Relaxed structures: Al0.6875Ga0.3125As0.375P0.625/Al0.5625Ga0.4375As on GaAs(001)

Each layer is strained to the substrate's lattice, and an alloy is one quasirandom cell.

Bulk Al0.6875Ga0.3125As0.375P0.625, strained in its (001) plane (11 Al, 6 As, 5 Ga and 10 P atoms), relaxed in r2SCAN+rVV10:
32
Lattice="7.9917 0 0 0 7.9917 0 0 0 10.8268" pbc="T T T"
Al 0.002 7.943 0.626
Ga 3.994 0.001 0.675
Al 0.001 4.044 0.699
Al 3.994 3.996 0.75
P 1.981 4.011 2.053
P 6.01 4.011 2.052
As 1.98 7.978 2.059
As 6.012 7.978 2.058
Al 1.95 2.042 3.4
Al 6.041 2.042 3.4
Al 1.996 5.951 3.442
Al 5.995 5.951 3.442
P 0 2.012 4.763
As 3.995 2.009 4.764
P 0.001 5.981 4.757
P 3.995 5.979 4.759
Al 0 4.002 6.093
Al 3.995 4.045 6.135
Al 3.996 7.939 6.113
Ga 0.001 7.987 6.072
P 1.985 4.011 7.416
P 6.007 4.012 7.417
P 1.984 7.977 7.416
P 6.008 7.975 7.416
Ga 1.994 2.002 8.716
Al 6 2.002 8.708
Ga 1.948 5.989 8.759
Ga 6.043 5.99 8.761
As 4 2.016 10.123
As 7.989 2.013 10.129
P 0 5.978 10.128
As 3.995 5.978 10.128

A superlattice of the two layers (31 Al, 33 As, 17 Ga and 15 P atoms), relaxed in r2SCAN:
96
Lattice="7.9917 0 0 0 7.9917 0 0 0 33.242" pbc="T T T"
Al 7.99 7.983 0.631
Ga 3.997 0.002 0.651
Al 3.998 3.994 0.735
Al 7.99 4.006 0.714
P 1.989 4.003 2.051
P 6.002 4.005 2.054
As 1.987 7.985 2.051
As 6.004 7.984 2.053
Al 1.959 2.041 3.403
Al 6.033 2.041 3.404
Al 1.996 5.952 3.431
Al 5.995 5.952 3.433
P 0.001 5.981 4.748
P 0 2.013 4.756
As 3.996 2.009 4.774
P 3.994 5.98 4.752
Al 0 4.003 6.086
Al 3.996 4.048 6.133
Al 3.996 7.937 6.111
Ga 0.001 7.987 6.066
P 1.983 4.012 7.411
P 6.008 4.013 7.412
P 1.984 7.976 7.411
P 6.008 7.975 7.412
Ga 1.993 2.002 8.712
Al 6.001 2.002 8.704
Ga 1.947 5.99 8.755
Ga 6.044 5.99 8.757
As 4.001 2.017 10.118
As 7.988 2.013 10.127
P 0 5.98 10.124
As 3.995 5.978 10.124
Ga 3.995 0.001 11.497
Al 0.001 4.047 11.519
Al 0.002 7.942 11.451
Al 3.994 3.997 11.57
P 1.981 4.015 12.872
P 6.01 4.013 12.869
As 1.981 7.976 12.885
As 6.012 7.977 12.883
Al 1.944 2.048 14.214
Al 6.048 2.048 14.214
Al 1.998 5.946 14.268
Al 5.994 5.946 14.266
P 0 2.015 15.587
As 3.996 2.01 15.564
P 3.997 5.975 15.583
P 7.99 5.979 15.585
Al 0.002 4.002 16.92
Al 3.995 7.949 16.924
Al 0.001 7.988 16.896
Ga 3.996 4.031 16.958
As 1.987 3.999 18.349
As 6.005 4.002 18.347
As 1.991 7.989 18.326
As 6.001 7.984 18.324
Al 1.999 1.995 19.749
Ga 5.993 1.995 19.747
Ga 1.991 5.995 19.756
Ga 6 5.995 19.758
As 0.001 1.992 21.166
As 3.995 1.991 21.166
As 0 6 21.181
As 3.995 6.001 21.167
Al 3.998 0 22.59
Al 7.99 0.003 22.595
Ga 3.997 3.997 22.576
Ga 7.99 3.995 22.58
As 2 0.001 24.005
As 5.992 0.003 24.006
As 1.999 3.994 24.003
As 5.993 3.991 24.003
Al 1.998 1.998 25.422
Al 5.993 1.996 25.427
Al 1.997 5.993 25.417
Ga 5.992 5.991 25.419
As 0.001 1.995 26.842
As 3.995 1.993 26.839
As 0.001 5.996 26.84
As 3.993 5.998 26.839
Al 0 3.998 28.25
Al 3.997 0 28.267
Ga 3.998 3.996 28.253
Al 7.991 7.99 28.267
As 1.999 0.002 29.683
As 5.992 0.002 29.684
As 1.998 3.992 29.664
As 5.995 3.994 29.665
Al 1.999 2.006 31.095
Ga 5.992 2.008 31.101
Ga 2.006 5.983 31.089
Ga 5.985 5.984 31.091
As 0.004 2.02 32.514
As 3.992 2.022 32.517
As -0.001 5.973 32.496
As 3.996 5.971 32.519
